Relaxed surfaces of SiSe (Cmcm)

Miller indices refer to the conventional cell with roughly a = 3.5 Å, b = 14.2 Å, c = 4.0 Å. A slab's termination, or an adsorbate's site, needn't be the most stable one. Unless it was free, the lattice is the bulk crystal's, which may come from another functional.

A (010) slab (4 Se and 4 Si atoms), relaxed in r2SCAN+rVV10:
8
Lattice="3.5057 0 0 0 3.9704 0 0 0 25.2228" pbc="T T F"
Se 0 0.993 6.947
Si 1.753 0.993 8.433
Si 1.753 2.978 9.722
Se 0 2.978 11.212
Se 1.753 0.993 14.011
Si 0 0.993 15.501
Si 0 2.978 16.79
Se 1.753 2.978 18.276
